MgZr2C (P63/mmc)

MgZr2C was derived from MgTi2C (P63/mmc; itself a constructed crystal) by replacing Ti by Zr.

We optimised the atoms and lattice with plane-wave r2SCAN in our DFT code, keeping the symmetry. We then ran the hybrid HSE06 (our DFT code) on the result. For comparison we relaxed it with PBEsol (our DFT code) and the machine-learned potential MACE-MPA-0.

Computing times, on virtual CPUs of a shared AMD EPYC server
Method | k-points | One run
r2SCAN (our DFT code) | 13×13×3 | 53 s on 1 CPU
PBEsol (our DFT code) | 13×13×3 | 25 s on 1 CPU
r2SCAN-L (VASP) | 13×13×3 | not given
revTPSS (VASP) | 13×13×3 | not given
sX-LDA (VASP) | 10×10×2 | not given
HSE06 (our DFT code) | 11×11×3 | 30 s on 8 CPUs
MACE-MPA-0 | n/a | under 1 s on 1 CPU
One run is the wall time to compute the 8-atom cell from scratch, at fixed geometry with those k-points, plus any analysis of its bands, orbitals and charges, which differs between methods. sX-LDA (VASP) takes its exact exchange from every second k-point along each axis.

The formation energy's elemental references include diamond-cubic C. HSE06 tends to make a metal's bands too wide and its moments too large, so a GGA is often nearer to measurement. The density of states is a broadened average over interpolated bands, and can be 20% or more from the value at the Fermi level itself.

{"space_group": "P63/mmc (No. 194)", "abc_angstrom": [3.33, 3.33, 15.937], "angles": [90, 90, 120], "sites": [["C", "2a", 0, 0, 0], ["Mg", "2c", 0.3333, 0.6667, 0.25], ["Zr", "4f", 0.6667, 0.3333, 0.0782]]}

Property | r2SCAN | HSE06 | PBEsol | MACE-MPA-0
Formation energy (eV/atom) | −0.565 | n/a | −0.508 | −0.494
Volume per atom (Å³) | 19.13 | n/a | 18.60 | 18.93
Bulk modulus (GPa) | n/a | n/a | n/a | 75
Density of states at E_F (states/eV per atom) | 0.72 | 0.55 | 0.76 | n/a
Highest phonon at Γ (cm⁻¹) | n/a | n/a | 584 | 460

It has no band gap in r2SCAN, and the states at the Fermi level are mainly Zr d. It has none in sX-LDA or HSE06 either.

At 0 K, PBEsol finds an imaginary vibration in a supercell of 400 atoms, which may only come from too few k-points.